Relaxed structures from a DFT study of the fcc Rh(001) / 6.9 C atoms per nm² / fcc Rh(001) junction

They can include metastable forms and reference structures, such as a clean host or a free molecule. Learned potentials proposed many of the starting structures, and made any amorphous part.

The stack (C4Rh80), relaxed in r2SCAN under constraints:
84
Lattice="7.6012 0 0 0 7.6012 0 0 0 31" pbc="T T F"
Rh 1.9 0 6.5
Rh 5.701 0 6.5
Rh 0 1.9 6.5
Rh 3.801 1.9 6.5
Rh 1.9 3.801 6.5
Rh 5.701 3.801 6.5
Rh 0 5.701 6.5
Rh 3.801 5.701 6.5
Rh 0 0 8.4
Rh 3.801 0 8.4
Rh 1.9 1.9 8.4
Rh 5.701 1.9 8.4
Rh 0 3.801 8.4
Rh 3.801 3.801 8.4
Rh 1.9 5.701 8.4
Rh 5.701 5.701 8.4
Rh 5.688 0.001 10.293
Rh 3.809 1.901 10.298
Rh 7.591 1.915 10.299
Rh 1.9 3.809 10.3
Rh 5.7 3.8 10.29
Rh -0.001 5.688 10.294
Rh 3.802 5.699 10.289
Rh 1.916 7.591 10.298
Rh 1.917 1.914 12.148
Rh 7.584 7.586 12.12
Rh 5.674 1.926 12.208
Rh 3.828 3.826 12.223
Rh 7.569 3.826 12.218
Rh 1.929 5.677 12.207
Rh 5.676 5.678 12.216
Rh 3.828 7.574 12.208
C 1.959 1.918 14.144
C 7.537 7.544 14.081
Rh 3.918 1.912 14.201
Rh 7.52 1.955 14.202
Rh 5.669 3.826 14.195
Rh 1.92 3.896 14.18
Rh 7.554 5.603 14.194
Rh 3.842 5.695 14.189
Rh 1.969 7.521 14.196
Rh 5.587 7.581 14.217
Rh 1.941 1.867 16.236
Rh 5.658 1.931 16.232
Rh 3.891 3.825 16.239
Rh 7.49 3.825 16.227
Rh 5.654 5.685 16.212
Rh 1.951 5.792 16.231
Rh 3.859 7.592 16.244
Rh 7.552 7.583 16.206
C 1.885 3.854 16.337
Rh 2.021 0.011 18.218
Rh 5.626 0.011 18.202
Rh 3.84 1.91 18.223
Rh 7.581 1.993 18.216
Rh 5.678 3.813 18.217
Rh 7.58 5.636 18.223
Rh 3.84 5.715 18.232
C 0.033 0.016 18.268
Rh 1.927 3.817 18.323
Rh 3.819 0.013 20.188
Rh 1.941 1.925 20.183
Rh 5.691 1.937 20.187
Rh 0.003 3.813 20.182
Rh 3.825 3.812 20.171
Rh 1.941 5.701 20.188
Rh 5.691 5.688 20.186
Rh 0.015 0.013 20.257
Rh 1.915 0.012 22.075
Rh 5.716 0.012 22.075
Rh 0.015 1.913 22.075
Rh 3.815 1.913 22.075
Rh 1.915 3.813 22.075
Rh 5.716 3.813 22.075
Rh 0.015 5.713 22.075
Rh 3.815 5.713 22.075
Rh 0.015 0.012 23.975
Rh 3.815 0.012 23.975
Rh 1.915 1.913 23.975
Rh 5.716 1.913 23.975
Rh 0.015 3.813 23.975
Rh 3.815 3.813 23.975
Rh 1.915 5.713 23.975
Rh 5.716 5.713 23.975

The stack (C4Rh80), relaxed in r2SCAN under constraints:
84
Lattice="7.6012 0 0 0 7.6012 0 0 0 31" pbc="T T F"
Rh 1.9 0 6.5
Rh 5.701 0 6.5
Rh 0 1.9 6.5
Rh 3.801 1.9 6.5
Rh 1.9 3.801 6.5
Rh 5.701 3.801 6.5
Rh 0 5.701 6.5
Rh 3.801 5.701 6.5
Rh 0 0 8.4
Rh 3.801 0 8.4
Rh 1.9 1.9 8.4
Rh 5.701 1.9 8.4
Rh 0 3.801 8.4
Rh 3.801 3.801 8.4
Rh 1.9 5.701 8.4
Rh 5.701 5.701 8.4
Rh 1.894 0 10.296
Rh 5.709 0.007 10.303
Rh 0.001 1.901 10.286
Rh 3.801 1.906 10.295
Rh 1.899 3.8 10.286
Rh 5.701 3.795 10.295
Rh 0.006 5.7 10.296
Rh 3.793 5.694 10.303
Rh 0.024 0.027 12.199
Rh 3.783 0.018 12.159
Rh 1.876 1.925 12.21
Rh 5.728 1.924 12.202
Rh 0.024 3.776 12.21
Rh 3.774 3.777 12.202
Rh 1.877 5.674 12.199
Rh 5.719 5.682 12.159
Rh 1.785 0.025 14.181
C 3.745 0.057 14.178
Rh 5.777 0.065 14.185
Rh 0.028 1.925 14.192
Rh 3.774 2.009 14.187
Rh 5.727 3.692 14.187
Rh 1.873 3.776 14.192
Rh 3.725 5.635 14.185
C 5.757 5.644 14.178
Rh 0.116 5.676 14.181
Rh 5.748 1.903 16.129
Rh 3.754 3.798 16.129
Rh 1.85 1.904 16.159
Rh 0.051 3.797 16.159
Rh 1.849 5.702 16.181
Rh 5.75 5.702 16.212
Rh 0.051 7.6 16.181
Rh 3.752 7.6 16.212
Rh 3.727 1.837 18.168
C 5.761 1.841 18.164
Rh 0.118 1.876 18.17
Rh 1.783 3.825 18.17
C 3.741 3.86 18.164
Rh 5.774 3.864 18.168
Rh 0.028 5.725 18.156
Rh 3.774 5.811 18.162
Rh 5.727 7.491 18.162
Rh 1.873 7.577 18.156
Rh 1.878 1.876 20.174
Rh 5.718 1.883 20.204
Rh 0.022 3.825 20.174
Rh 3.783 3.818 20.204
Rh 1.878 5.724 20.16
Rh 5.725 5.723 20.169
Rh 0.023 7.578 20.16
Rh 3.776 7.579 20.169
Rh 1.9 0 22.049
Rh 5.701 0 22.049
Rh 0 1.9 22.049
Rh 3.801 1.9 22.049
Rh 1.9 3.801 22.049
Rh 5.701 3.801 22.049
Rh 0 5.701 22.049
Rh 3.801 5.701 22.049
Rh 0 0 23.949
Rh 3.801 0 23.949
Rh 1.9 1.9 23.949
Rh 5.701 1.9 23.949
Rh 0 3.801 23.949
Rh 3.801 3.801 23.949
Rh 1.9 5.701 23.949
Rh 5.701 5.701 23.949

The stack (C4Rh79), relaxed in r2SCAN under constraints:
83
Lattice="7.6012 0 0 0 7.6012 0 0 0 31" pbc="T T F"
Rh 1.9 0 6.5
Rh 5.701 0 6.5
Rh 0 1.9 6.5
Rh 3.801 1.9 6.5
Rh 1.9 3.801 6.5
Rh 5.701 3.801 6.5
Rh 0 5.701 6.5
Rh 3.801 5.701 6.5
Rh 0 0 8.4
Rh 3.801 0 8.4
Rh 1.9 1.9 8.4
Rh 5.701 1.9 8.4
Rh 0 3.801 8.4
Rh 3.801 3.801 8.4
Rh 1.9 5.701 8.4
Rh 5.701 5.701 8.4
Rh 5.701 0 10.292
Rh 3.801 1.902 10.288
Rh 7.595 1.901 10.298
Rh 1.9 3.807 10.299
Rh 5.704 3.797 10.297
Rh 0.004 5.698 10.297
Rh 3.8 5.701 10.292
Rh 1.899 7.6 10.288
Rh 0.023 0.026 12.207
Rh 3.779 0.022 12.192
Rh 1.913 1.887 12.237
Rh 5.694 1.9 12.189
Rh 0.029 3.771 12.223
Rh 3.775 3.777 12.208
Rh 1.901 5.708 12.189
Rh 5.703 5.699 12.151
Rh 1.913 0.019 14.136
Rh 5.684 0.083 14.134
Rh 0.039 1.879 14.125
Rh 3.781 1.887 14.136
Rh 5.683 3.713 14.134
Rh 1.922 3.761 14.125
Rh 0.087 5.719 14.132
Rh 3.718 5.718 14.134
C 5.703 5.699 14.2
Rh 3.732 0.068 16.043
Rh 5.612 1.882 16.124
Rh 3.868 3.754 16.146
Rh 1.918 5.789 16.124
Rh 0.047 7.533 16.146
C 7.567 1.843 16.157
C 1.957 3.835 16.156
Rh 7.597 3.805 16.164
Rh 5.698 5.704 16.204
C 3.776 0.024 18.051
Rh 3.802 1.987 18.134
Rh 5.694 3.816 18.143
Rh 3.809 5.636 18.144
Rh 7.586 5.707 18.144
Rh 1.813 7.599 18.135
Rh 5.765 7.592 18.144
Rh 0.005 1.904 18.177
Rh 1.895 3.795 18.177
Rh 3.793 0.007 20.14
Rh 7.595 0.007 20.096
Rh 1.882 1.918 20.085
Rh 5.708 1.928 20.106
Rh 3.792 3.805 20.095
Rh 7.595 3.806 20.066
Rh 1.872 5.693 20.106
Rh 5.718 5.683 20.096
Rh 1.893 0.006 21.979
Rh 5.694 0.006 21.979
Rh 3.794 1.906 21.979
Rh 7.594 1.906 21.979
Rh 1.893 3.807 21.979
Rh 5.694 3.807 21.979
Rh 3.794 5.707 21.979
Rh 7.594 5.707 21.979
Rh 3.794 0.006 23.88
Rh 7.594 0.006 23.88
Rh 1.893 1.906 23.88
Rh 5.694 1.906 23.88
Rh 3.794 3.807 23.88
Rh 7.594 3.807 23.88
Rh 1.893 5.707 23.88
Rh 5.694 5.707 23.88

One of the parted halves (C3Rh32), relaxed in r2SCAN with the first 16 atoms held:
35
Lattice="7.6012 0 0 0 7.6012 0 0 0 31" pbc="T T F"
Rh 1.9 0 6.5
Rh 5.701 0 6.5
Rh 0 1.9 6.5
Rh 3.801 1.9 6.5
Rh 1.9 3.801 6.5
Rh 5.701 3.801 6.5
Rh 0 5.701 6.5
Rh 3.801 5.701 6.5
Rh 0 0 8.4
Rh 3.801 0 8.4
Rh 1.9 1.9 8.4
Rh 5.701 1.9 8.4
Rh 0 3.801 8.4
Rh 3.801 3.801 8.4
Rh 1.9 5.701 8.4
Rh 5.701 5.701 8.4
Rh 1.9 0 10.248
Rh 5.701 3.8 10.247
Rh 5.701 0 10.259
Rh 0.01 1.911 10.263
Rh 3.79 1.911 10.262
Rh 1.9 3.801 10.289
Rh 0.011 5.69 10.262
Rh 3.79 5.69 10.262
Rh 1.899 1.9 12.198
Rh 3.799 3.8 12.197
Rh 7.6 3.8 12.199
Rh 1.9 5.7 12.199
Rh 3.829 0 12.258
Rh 7.572 0 12.259
Rh 5.7 1.871 12.264
Rh 5.7 5.73 12.264
C 1.9 -0.001 12.734
C 5.7 3.8 12.734
C 5.699 7.6 12.925

One of the parted halves (C3Rh48), relaxed in r2SCAN with the first 16 atoms held:
51
Lattice="7.6012 0 0 0 7.6012 0 0 0 31" pbc="T T F"
Rh 1.9 0 6.5
Rh 5.701 0 6.5
Rh 0 1.9 6.5
Rh 3.801 1.9 6.5
Rh 1.9 3.801 6.5
Rh 5.701 3.801 6.5
Rh 0 5.701 6.5
Rh 3.801 5.701 6.5
Rh 0 0 8.4
Rh 3.801 0 8.4
Rh 1.9 1.9 8.4
Rh 5.701 1.9 8.4
Rh 0 3.801 8.4
Rh 3.801 3.801 8.4
Rh 1.9 5.701 8.4
Rh 5.701 5.701 8.4
Rh 1.9 0 10.289
Rh 5.701 0 10.295
Rh 0.003 1.902 10.287
Rh 3.798 1.902 10.287
Rh 1.9 3.801 10.29
Rh 5.701 3.801 10.289
Rh 0.003 5.699 10.287
Rh 3.798 5.699 10.287
Rh 3.807 0 12.217
Rh 7.595 0 12.217
Rh 1.9 1.892 12.209
Rh 5.701 1.894 12.217
Rh 3.809 3.801 12.207
Rh 7.593 3.801 12.207
Rh 1.9 5.71 12.208
Rh 5.701 5.708 12.217
Rh 1.9 0 14.069
Rh 5.701 0 14.084
Rh 0.013 1.914 14.076
Rh 3.787 1.914 14.076
Rh 1.9 3.801 14.105
Rh 5.701 3.801 14.068
Rh 0.013 5.687 14.076
Rh 3.787 5.687 14.077
Rh 1.9 1.904 15.999
Rh 0.002 3.801 15.997
Rh 3.799 3.801 15.997
Rh 1.9 5.697 15.999
Rh 3.83 0 16.063
Rh 7.572 0 16.063
Rh 5.701 1.874 16.066
Rh 5.701 5.728 16.066
C 1.9 0 16.535
C 5.701 3.801 16.545
C 5.701 0 16.734

One of the parted halves (CRh32), relaxed in r2SCAN with the first 16 atoms held:
33
Lattice="7.6012 0 0 0 7.6012 0 0 0 31" pbc="T T F"
Rh 3.791 1.888 22.061
Rh 7.591 1.888 22.061
Rh 1.891 3.788 22.061
Rh 5.691 3.788 22.061
Rh 3.791 5.688 22.061
Rh 7.591 5.688 22.061
Rh 1.891 7.588 22.061
Rh 5.691 7.588 22.061
Rh 1.891 1.888 23.961
Rh 5.691 1.888 23.961
Rh 3.791 3.788 23.961
Rh 7.591 3.788 23.961
Rh 1.891 5.688 23.961
Rh 5.691 5.688 23.961
Rh 3.791 7.588 23.961
Rh 7.591 7.588 23.961
C 5.69 1.887 18.071
Rh 0.068 1.887 18.235
Rh 3.713 1.887 18.235
Rh 5.691 3.867 18.231
Rh 5.691 7.508 18.231
Rh 1.891 3.805 18.339
Rh 0.009 5.688 18.34
Rh 3.773 5.688 18.339
Rh 1.891 7.571 18.339
Rh 1.891 1.888 20.179
Rh 5.691 1.887 20.195
Rh 0.005 3.802 20.171
Rh 3.777 3.803 20.171
Rh 1.891 5.688 20.18
Rh 5.691 5.688 20.177
Rh 0.005 7.574 20.171
Rh 3.776 7.574 20.171

One of the parted halves (C3Rh40), relaxed in r2SCAN with the first 16 atoms held:
43
Lattice="7.6012 0 0 0 7.6012 0 0 0 31" pbc="T T F"
Rh 1.9 0 6.5
Rh 5.701 0 6.5
Rh 0 1.9 6.5
Rh 3.801 1.9 6.5
Rh 1.9 3.801 6.5
Rh 5.701 3.801 6.5
Rh 0 5.701 6.5
Rh 3.801 5.701 6.5
Rh 0 0 8.4
Rh 3.801 0 8.4
Rh 1.9 1.9 8.4
Rh 5.701 1.9 8.4
Rh 0 3.801 8.4
Rh 3.801 3.801 8.4
Rh 1.9 5.701 8.4
Rh 5.701 5.701 8.4
Rh 3.809 1.9 10.297
Rh 7.592 1.9 10.297
Rh 1.9 3.811 10.298
Rh 5.701 3.807 10.303
Rh 3.807 5.701 10.304
Rh 7.595 5.701 10.304
Rh 1.9 7.591 10.298
Rh 5.701 7.594 10.303
Rh 0.013 0.014 12.182
Rh 3.787 0.014 12.182
Rh 1.9 1.9 12.212
Rh 5.701 1.9 12.175
Rh 0.013 3.787 12.182
Rh 3.787 3.787 12.182
Rh 1.9 5.701 12.178
Rh 5.701 5.701 12.188
Rh 1.901 0.005 14.1
Rh 0.001 1.9 14.099
Rh 3.8 1.901 14.1
Rh 1.9 3.795 14.099
Rh 5.701 3.829 14.168
Rh 3.831 5.701 14.169
Rh 7.571 5.701 14.169
Rh 5.701 7.573 14.168
C 5.701 1.9 14.646
C 1.9 5.701 14.632
C 5.701 5.7 14.843

One of the parted halves (C3Rh32), relaxed in r2SCAN with the first 16 atoms held:
35
Lattice="7.6012 0 0 0 7.6012 0 0 0 31" pbc="T T F"
Rh 1.9 0 6.5
Rh 5.701 0 6.5
Rh 0 1.9 6.5
Rh 3.801 1.9 6.5
Rh 1.9 3.801 6.5
Rh 5.701 3.801 6.5
Rh 0 5.701 6.5
Rh 3.801 5.701 6.5
Rh 0 0 8.4
Rh 3.801 0 8.4
Rh 1.9 1.9 8.4
Rh 5.701 1.9 8.4
Rh 0 3.801 8.4
Rh 3.801 3.801 8.4
Rh 1.9 5.701 8.4
Rh 5.701 5.701 8.4
Rh 5.701 0 10.248
Rh 1.9 3.801 10.247
Rh 1.9 0 10.258
Rh 3.811 1.911 10.262
Rh 7.591 1.911 10.262
Rh 5.701 3.801 10.288
Rh 3.811 5.69 10.262
Rh 7.591 5.69 10.262
Rh 5.701 1.901 12.198
Rh 0 3.8 12.197
Rh 3.8 3.8 12.197
Rh 5.701 5.7 12.199
Rh 0.029 0 12.258
Rh 3.772 0 12.258
Rh 1.9 1.871 12.264
Rh 1.9 5.73 12.264
C 5.701 0 12.73
C 1.9 3.8 12.734
C 1.901 0 12.927

One of the parted halves (CRh48), relaxed in r2SCAN with the first 16 atoms held:
49
Lattice="7.6012 0 0 0 7.6012 0 0 0 31" pbc="T T F"
Rh 3.791 1.888 22.061
Rh 7.591 1.888 22.061
Rh 1.891 3.788 22.061
Rh 5.691 3.788 22.061
Rh 3.791 5.688 22.061
Rh 7.591 5.688 22.061
Rh 1.891 7.588 22.061
Rh 5.691 7.588 22.061
Rh 1.891 1.888 23.961
Rh 5.691 1.888 23.961
Rh 3.791 3.788 23.961
Rh 7.591 3.788 23.961
Rh 1.891 5.688 23.961
Rh 5.691 5.688 23.961
Rh 3.791 7.588 23.961
Rh 7.591 7.588 23.961
C 7.591 7.589 14.273
Rh 7.591 1.968 14.446
Rh 7.591 5.608 14.445
Rh 1.97 7.589 14.446
Rh 5.611 7.588 14.446
Rh 3.791 1.906 14.544
Rh 1.91 3.788 14.543
Rh 5.672 3.788 14.543
Rh 3.79 5.67 14.544
Rh 1.906 1.904 16.365
Rh 5.675 1.903 16.365
Rh 3.791 3.788 16.376
Rh 7.591 3.788 16.369
Rh 1.907 5.672 16.365
Rh 5.675 5.672 16.365
Rh 3.791 7.588 16.369
Rh 7.591 7.588 16.379
Rh 7.591 1.883 18.245
Rh 7.591 5.693 18.245
Rh 1.885 7.588 18.245
Rh 5.696 7.589 18.245
Rh 3.791 1.884 18.26
Rh 1.888 3.788 18.261
Rh 5.694 3.788 18.261
Rh 3.791 5.691 18.261
Rh 1.893 1.889 20.178
Rh 5.689 1.889 20.178
Rh 3.791 3.788 20.183
Rh 7.591 3.788 20.175
Rh 1.892 5.686 20.178
Rh 5.689 5.687 20.178
Rh 3.791 7.589 20.175
Rh 7.591 7.588 20.171

One of the parted halves (C3Rh48), relaxed in r2SCAN with the first 16 atoms held:
51
Lattice="7.6012 0 0 0 7.6012 0 0 0 31" pbc="T T F"
Rh 1.9 0 6.5
Rh 5.701 0 6.5
Rh 0 1.9 6.5
Rh 3.801 1.9 6.5
Rh 1.9 3.801 6.5
Rh 5.701 3.801 6.5
Rh 0 5.701 6.5
Rh 3.801 5.701 6.5
Rh 0 0 8.4
Rh 3.801 0 8.4
Rh 1.9 1.9 8.4
Rh 5.701 1.9 8.4
Rh 0 3.801 8.4
Rh 3.801 3.801 8.4
Rh 1.9 5.701 8.4
Rh 5.701 5.701 8.4
Rh 1.9 0 10.289
Rh 5.701 0 10.29
Rh 3.803 1.898 10.287
Rh 7.599 1.898 10.287
Rh 1.9 3.801 10.295
Rh 5.701 3.801 10.289
Rh 3.803 5.703 10.287
Rh 7.599 5.703 10.287
Rh 0.008 0 12.208
Rh 3.791 0 12.207
Rh 1.9 1.907 12.217
Rh 5.701 1.909 12.209
Rh 0.006 3.801 12.217
Rh 3.794 3.8 12.217
Rh 1.9 5.694 12.217
Rh 5.701 5.693 12.209
Rh 1.9 0 14.07
Rh 5.701 0 14.104
Rh 3.813 1.886 14.076
Rh 7.588 1.886 14.077
Rh 1.9 3.8 14.083
Rh 5.701 3.801 14.069
Rh 3.813 5.715 14.076
Rh 7.587 5.715 14.077
Rh 3.804 0.001 15.998
Rh 7.597 0.001 15.999
Rh 5.701 1.897 15.999
Rh 5.7 5.705 15.998
Rh 1.899 1.928 16.065
Rh 0.028 3.801 16.063
Rh 3.771 3.8 16.063
Rh 1.901 5.674 16.065
C 1.9 0.002 16.541
C 5.699 3.801 16.54
C 1.899 3.803 16.734

One of the parted halves (CRh32), relaxed in r2SCAN with the first 16 atoms held:
33
Lattice="7.6012 0 0 0 7.6012 0 0 0 31" pbc="T T F"
Rh 3.791 1.888 22.061
Rh 7.591 1.888 22.061
Rh 1.891 3.788 22.061
Rh 5.691 3.788 22.061
Rh 3.791 5.688 22.061
Rh 7.591 5.688 22.061
Rh 1.891 7.588 22.061
Rh 5.691 7.588 22.061
Rh 1.891 1.888 23.961
Rh 5.691 1.888 23.961
Rh 3.791 3.788 23.961
Rh 7.591 3.788 23.961
Rh 1.891 5.688 23.961
Rh 5.691 5.688 23.961
Rh 3.791 7.588 23.961
Rh 7.591 7.588 23.961
C 1.891 1.888 18.073
Rh 3.869 1.887 18.235
Rh 7.513 1.887 18.235
Rh 1.891 3.868 18.231
Rh 1.89 7.508 18.231
Rh 5.691 3.805 18.339
Rh 3.81 5.688 18.339
Rh 7.573 5.688 18.339
Rh 5.691 7.571 18.339
Rh 1.891 1.888 20.195
Rh 5.691 1.888 20.179
Rh 3.805 3.803 20.171
Rh 7.577 3.803 20.171
Rh 1.891 5.688 20.177
Rh 5.691 5.688 20.18
Rh 3.805 7.574 20.171
Rh 7.577 7.574 20.171

One of the parted halves (C3Rh40), relaxed in r2SCAN with the first 16 atoms held:
43
Lattice="7.6012 0 0 0 7.6012 0 0 0 31" pbc="T T F"
Rh 1.9 0 6.5
Rh 5.701 0 6.5
Rh 0 1.9 6.5
Rh 3.801 1.9 6.5
Rh 1.9 3.801 6.5
Rh 5.701 3.801 6.5
Rh 0 5.701 6.5
Rh 3.801 5.701 6.5
Rh 0 0 8.4
Rh 3.801 0 8.4
Rh 1.9 1.9 8.4
Rh 5.701 1.9 8.4
Rh 0 3.801 8.4
Rh 3.801 3.801 8.4
Rh 1.9 5.701 8.4
Rh 5.701 5.701 8.4
Rh 1.9 0.01 10.299
Rh 5.701 0.007 10.303
Rh 3.807 1.9 10.304
Rh 7.595 1.9 10.304
Rh 1.9 3.79 10.298
Rh 5.701 3.794 10.303
Rh 3.809 5.701 10.297
Rh 7.592 5.701 10.297
Rh 1.9 1.9 12.178
Rh 5.701 1.9 12.188
Rh 0.013 3.815 12.182
Rh 3.787 3.815 12.182
Rh 1.9 5.701 12.212
Rh 5.701 5.701 12.176
Rh 0.013 7.587 12.182
Rh 3.787 7.587 12.182
Rh 1.9 3.806 14.1
Rh 0.001 5.701 14.1
Rh 3.799 5.701 14.1
Rh 1.9 7.596 14.1
Rh 5.701 0.029 14.168
Rh 3.831 1.901 14.169
Rh 7.57 1.9 14.169
Rh 5.701 3.772 14.168
C 1.9 1.901 14.632
C 5.701 5.701 14.645
C 5.701 1.9 14.843

One of the parted halves (CRh40), relaxed in r2SCAN with the first 16 atoms held:
41
Lattice="7.6012 0 0 0 7.6012 0 0 0 31" pbc="T T F"
Rh 3.791 1.888 22.061
Rh 7.591 1.888 22.061
Rh 1.891 3.788 22.061
Rh 5.691 3.788 22.061
Rh 3.791 5.688 22.061
Rh 7.591 5.688 22.061
Rh 1.891 7.588 22.061
Rh 5.691 7.588 22.061
Rh 1.891 1.888 23.961
Rh 5.691 1.888 23.961
Rh 3.791 3.788 23.961
Rh 7.591 3.788 23.961
Rh 1.891 5.688 23.961
Rh 5.691 5.688 23.961
Rh 3.791 7.588 23.961
Rh 7.591 7.588 23.961
C 3.791 1.888 16.151
Rh 1.812 1.888 16.331
Rh 5.769 1.888 16.331
Rh 3.791 3.866 16.33
Rh 3.791 7.51 16.329
Rh 7.591 3.804 16.435
Rh 1.874 5.688 16.434
Rh 5.708 5.688 16.434
Rh 7.591 7.572 16.435
Rh 3.791 1.888 18.266
Rh 7.591 1.888 18.254
Rh 1.874 3.805 18.251
Rh 5.708 3.805 18.251
Rh 3.791 5.688 18.253
Rh 7.591 5.688 18.255
Rh 1.874 7.572 18.251
Rh 5.708 7.572 18.251
Rh 1.897 1.888 20.151
Rh 5.684 1.888 20.151
Rh 3.791 3.781 20.151
Rh 7.591 3.784 20.166
Rh 1.894 5.688 20.166
Rh 5.688 5.688 20.166
Rh 3.791 7.596 20.151
Rh 7.591 7.592 20.166
